Relaxed structures from a DFT study of an SnS-type monolayer of GeSe; at +1% biaxial strain

They can include metastable forms, forms that only their symmetry keeps from distorting, and reference structures, such as a clean host or a free molecule. Many lattices were held, and may come from another functional.

A free-standing sheet (2 Ge and 2 Se atoms), relaxed in r2SCAN+rVV10:
4
Lattice="4.6619 0 0 0 3.8101 0 0 0 17" pbc="T T F"
Se 0.212 0 7.224
Ge 2.543 1.905 7.352
Ge 0.212 0 9.648
Se 2.543 1.905 9.776

A free-standing sheet (2 Ge and 2 Se atoms), relaxed in r2SCAN+rVV10:
4
Lattice="4.6619 0 0 0 3.8101 0 0 0 17" pbc="T T F"
Ge 2.846 1.905 7.183
Se 4.57 0 7.325
Se 2.24 1.905 9.633
Ge 0.515 0 9.775

A free-standing sheet (2 Ge and 2 Se atoms), relaxed in r2SCAN+rVV10:
4
Lattice="4.6619 0 0 0 3.8101 0 0 0 17" pbc="T T F"
Ge 2.059 1.905 7.185
Se 0.295 0 7.304
Se 2.46 1.905 9.696
Ge 0.696 0 9.815

A free-standing sheet (2 Ge and 2 Se atoms), relaxed in r2SCAN+rVV10:
4
Lattice="4.6619 0 0 0 3.8101 0 0 0 17" pbc="T T F"
Ge 2.543 2.068 7.33
Se 0.212 3.647 7.255
Ge 0.212 0.163 9.67
Se 2.543 1.742 9.745

A free-standing sheet (2 Ge and 2 Se atoms), relaxed in r2SCAN+rVV10 while held at one point of the path of reversal:
4
Lattice="4.6619 0 0 0 3.8101 0 0 0 17" pbc="T T F"
Ge 2.053 1.905 7.158
Se 0.292 0 7.289
Se 2.463 1.906 9.669
Ge 0.701 3.809 9.8

A free-standing sheet (2 Ge and 2 Se atoms), relaxed in r2SCAN:
4
Lattice="4.8004 0 0 0 3.7905 0 0 0 17" pbc="T T F"
Se 0.218 0 7.224
Ge 2.618 1.895 7.368
Ge 0.218 0 9.632
Se 2.618 1.895 9.776

A free-standing sheet (2 Ge and 2 Se atoms), relaxed in r2SCAN:
4
Lattice="4.8004 0 0 0 3.7905 0 0 0 17" pbc="T T F"
Ge 2.958 1.895 7.17
Se 4.679 0 7.349
Se 2.279 1.895 9.61
Ge 0.558 0 9.788

A free-standing sheet (2 Ge and 2 Se atoms), relaxed in r2SCAN:
4
Lattice="4.8004 0 0 0 3.7905 0 0 0 17" pbc="T T F"
Ge 2.068 1.895 7.157
Se 0.315 0 7.33
Se 2.522 1.895 9.67
Ge 0.769 0 9.843

A free-standing sheet (2 Ge and 2 Se atoms), relaxed in r2SCAN:
4
Lattice="4.8004 0 0 0 3.7905 0 0 0 17" pbc="T T F"
Ge 2.618 2.087 7.341
Se 0.218 3.599 7.266
Ge 0.218 0.192 9.659
Se 2.618 1.704 9.734

A free-standing sheet (2 Ge and 2 Se atoms), relaxed in r2SCAN while held at one point of the path of reversal:
4
Lattice="4.8004 0 0 0 3.7905 0 0 0 17" pbc="T T F"
Ge 2.072 1.895 7.141
Se 0.317 3.79 7.304
Se 2.52 1.895 9.655
Ge 0.765 0.001 9.817

A free-standing sheet (2 Ge and 2 Se atoms), relaxed in PBEsol:
4
Lattice="4.1113 0 0 0 3.9827 0 0 0 17" pbc="T T F"
Se 0.047 0.002 7.213
Ge 2.382 1.989 7.344
Ge 0.327 0 9.698
Se 2.103 1.992 9.829

A free-standing sheet (2 Ge and 2 Se atoms), relaxed in PBEsol:
4
Lattice="4.1113 0 0 0 3.9827 0 0 0 17" pbc="T T F"
Se 0.187 0 7.172
Ge 2.243 1.991 7.348
Ge 0.187 0 9.652
Se 2.243 1.991 9.828

A free-standing sheet (2 Ge and 2 Se atoms), relaxed in PBEsol:
4
Lattice="4.1113 0 0 0 3.9827 0 0 0 17" pbc="T T F"
Se 0.187 3.875 7.183
Ge 2.243 2.099 7.336
Ge 0.187 0.108 9.664
Se 2.243 1.883 9.817

A free-standing sheet (2 Ge and 2 Se atoms), relaxed in PBEsol while held at one point of the path of reversal:
4
Lattice="4.1113 0 0 0 3.9827 0 0 0 17" pbc="T T F"
Se 0.187 3.874 7.205
Ge 2.244 2.098 7.356
Ge 0.185 0.11 9.686
Se 2.243 1.884 9.836

A free-standing sheet (2 Ge and 2 Se atoms), relaxed in LDA:
4
Lattice="4.0661 0 0 0 3.9518 0 0 0 17" pbc="T T F"
Se 0.052 0.001 7.22
Ge 2.351 1.974 7.347
Ge 0.318 0 9.695
Se 2.085 1.977 9.821

A free-standing sheet (2 Ge and 2 Se atoms), relaxed in LDA:
4
Lattice="4.0661 0 0 0 3.9518 0 0 0 17" pbc="T T F"
Se 0.185 0 7.182
Ge 2.217 1.976 7.348
Ge 0.185 0 9.652
Se 2.218 1.976 9.818

A free-standing sheet (2 Ge and 2 Se atoms), relaxed in LDA:
4
Lattice="4.0661 0 0 0 3.9518 0 0 0 17" pbc="T T F"
Se 0.185 3.847 7.192
Ge 2.218 2.081 7.337
Ge 0.185 0.105 9.663
Se 2.218 1.871 9.808

A free-standing sheet (2 Ge and 2 Se atoms), relaxed in LDA while held at one point of the path of reversal:
4
Lattice="4.0661 0 0 0 3.9518 0 0 0 17" pbc="T T F"
Se 0.185 3.846 7.214
Ge 2.219 2.08 7.357
Ge 0.183 0.106 9.685
Se 2.218 1.871 9.828
